Relaxed point defects in RbZnP (P63/mmc)

Each is one defect in a periodic cell, named by the atoms that it adds and removes. Nearby atoms may have rearranged, and its site needn't be the most stable one. Unless it was free, the lattice is the bulk crystal's, which may come from another functional.

One interstitial Be atom (BeP18Rb18Zn18, charge +2), relaxed in r2SCAN:
55
Lattice="0 0 10.8531 12.2483 0 0 6.1242 10.6074 0" pbc="T T T"
Be 12.253 0.031 2.704
Zn 2.147 1.232 2.701
Zn 6.124 1.175 2.707
Zn 10.101 1.228 2.706
P 12.245 2.242 2.705
P 4.116 2.372 2.708
P 8.132 2.369 2.704
Zn 4.09 4.707 2.709
Zn 8.154 4.705 2.704
Zn 12.246 4.795 2.693
P 6.122 5.858 2.707
P 10.181 5.875 2.704
P 14.311 5.874 2.706
Zn 6.122 8.135 2.703
Zn 10.273 8.205 2.69
Zn 14.219 8.203 2.691
P 12.246 9.448 2.705
P 8.062 9.477 2.701
P 16.429 9.476 2.704
Rb 4.097 0.004 5.461
Rb 8.155 0.005 5.459
Rb 2.053 3.544 5.46
Rb 6.126 3.536 5.46
Rb 10.198 3.542 5.457
Rb 4.081 7.057 5.461
Rb 8.169 7.057 5.46
Rb 12.249 7.072 5.482
Rb 6.129 10.603 5.723
P 2.065 1.201 8.133
P 6.129 1.174 8.132
P 10.195 1.199 8.125
Zn 4.105 2.371 8.134
Zn 8.155 2.37 8.131
Zn 12.254 2.398 8.123
P 4.083 4.721 8.133
P 8.17 4.72 8.133
P 12.252 4.73 8.132
Zn 6.127 5.887 8.135
Zn 10.204 5.897 8.133
Zn 14.299 5.9 8.133
P 6.13 8.238 8.13
P 10.213 8.252 8.131
P 14.291 8.253 8.131
Zn 8.196 9.43 8.128
Zn 12.252 9.434 8.129
Zn 16.311 9.428 8.124
Rb 18.367 10.602 10.536
Rb 4.096 0.007 10.805
Rb 8.153 0.006 10.802
Rb 2.052 3.542 10.808
Rb 6.125 3.536 10.812
Rb 10.196 3.542 10.807
Rb 4.084 7.058 10.806
Rb 8.165 7.057 10.807
Rb 12.248 7.072 10.781

One interstitial Be atom (BeP18Rb18Zn18), relaxed in r2SCAN:
55
Lattice="0 0 10.8531 12.2483 0 0 6.1242 10.6074 0" pbc="T T T"
Rb 8.178 7.09 0.002
Rb 12.257 7.068 0.007
Zn 14.281 8.246 2.519
P 12.252 2.221 2.629
P 8.06 9.493 2.592
Zn 2.128 1.217 2.672
Zn 6.133 1.153 2.684
Zn 10.125 1.199 2.733
P 4.119 2.369 2.71
P 8.142 2.361 2.699
Zn 4.068 4.714 2.69
Zn 8.174 4.711 2.713
P 6.117 5.862 2.7
P 10.188 5.871 2.729
P 14.294 5.88 2.676
Zn 6.117 8.164 2.709
P 12.25 9.427 2.66
Be 18.321 10.572 2.678
Zn 12.253 4.748 2.809
Zn 10.246 8.24 2.898
P 16.398 9.46 2.973
Rb 4.082 0.032 5.44
Rb 2.071 3.516 5.431
Rb 6.14 3.546 5.438
Rb 10.225 3.526 5.429
Rb 4.063 7.036 5.429
Rb 8.163 7.093 5.424
Rb 12.249 7.071 5.414
Rb 14.234 10.606 5.439
Rb 0.024 0.002 5.7
P 2.06 1.199 8.13
P 6.129 1.185 8.147
P 10.198 1.193 8.098
Zn 4.099 2.371 8.125
Zn 8.16 2.371 8.125
Zn 12.249 2.397 8.11
P 4.086 4.723 8.143
P 8.17 4.727 8.136
P 12.251 4.732 8.127
Zn 6.128 5.897 8.129
Zn 10.203 5.897 8.139
Zn 14.293 5.897 8.133
P 6.126 8.247 8.117
P 10.214 8.248 8.14
P 14.274 8.247 8.124
Zn 8.196 9.426 8.128
Zn 12.242 9.436 8.136
Zn 16.296 9.419 8.106
Rb 12.256 0.02 10.515
Rb 8.193 0.016 10.816
Rb 6.128 3.541 10.825
Rb 10.203 3.536 10.838
Rb 14.28 3.549 10.82
Rb 4.107 7.09 10.827
Rb 10.228 10.599 10.822

One interstitial Be atom (BeP18Rb18Zn18, charge +1, atomic moments summing to 0.5 μB), relaxed in r2SCAN:
55
Lattice="0 0 10.8531 12.2483 0 0 6.1242 10.6074 0" pbc="T T T"
Be 12.244 0.016 2.678
Zn 2.139 1.224 2.683
Zn 6.129 1.162 2.69
Zn 10.117 1.219 2.702
P 12.252 2.244 2.652
P 4.119 2.373 2.702
P 8.137 2.369 2.697
Zn 4.076 4.717 2.704
Zn 8.176 4.714 2.716
P 6.124 5.86 2.703
P 10.193 5.879 2.717
P 14.302 5.884 2.691
Zn 6.123 8.151 2.712
Zn 14.254 8.229 2.652
P 12.249 9.434 2.672
P 8.07 9.484 2.654
Zn 12.251 4.76 2.787
Zn 10.25 8.229 2.829
P 16.414 9.471 2.815
Rb 4.087 0.015 5.439
Rb 2.059 3.526 5.436
Rb 6.135 3.544 5.439
Rb 10.208 3.53 5.435
Rb 8.168 7.074 5.437
Rb 12.244 7.067 5.445
Rb 16.318 7.055 5.437
Rb 14.262 10.604 5.44
Rb 6.123 10.6 5.702
P 2.061 1.196 8.122
P 6.127 1.179 8.135
P 10.191 1.194 8.12
Zn 4.1 2.371 8.125
Zn 8.155 2.371 8.128
Zn 12.25 2.392 8.115
P 4.084 4.722 8.135
P 8.171 4.723 8.136
P 12.249 4.726 8.128
Zn 6.127 5.891 8.13
Zn 10.205 5.897 8.133
Zn 14.293 5.895 8.132
P 6.125 8.239 8.125
P 10.214 8.25 8.135
P 14.281 8.247 8.129
Zn 8.195 9.425 8.118
Zn 12.247 9.434 8.133
Zn 16.301 9.422 8.115
Rb 0.005 -0.001 10.531
Rb 8.17 0.003 10.817
Rb 6.126 3.542 10.821
Rb 10.205 3.543 10.829
Rb 14.286 3.543 10.821
Rb 8.18 7.077 10.833
Rb 12.248 7.063 10.833
Rb 16.332 7.075 10.823
Rb 10.219 10.606 10.816
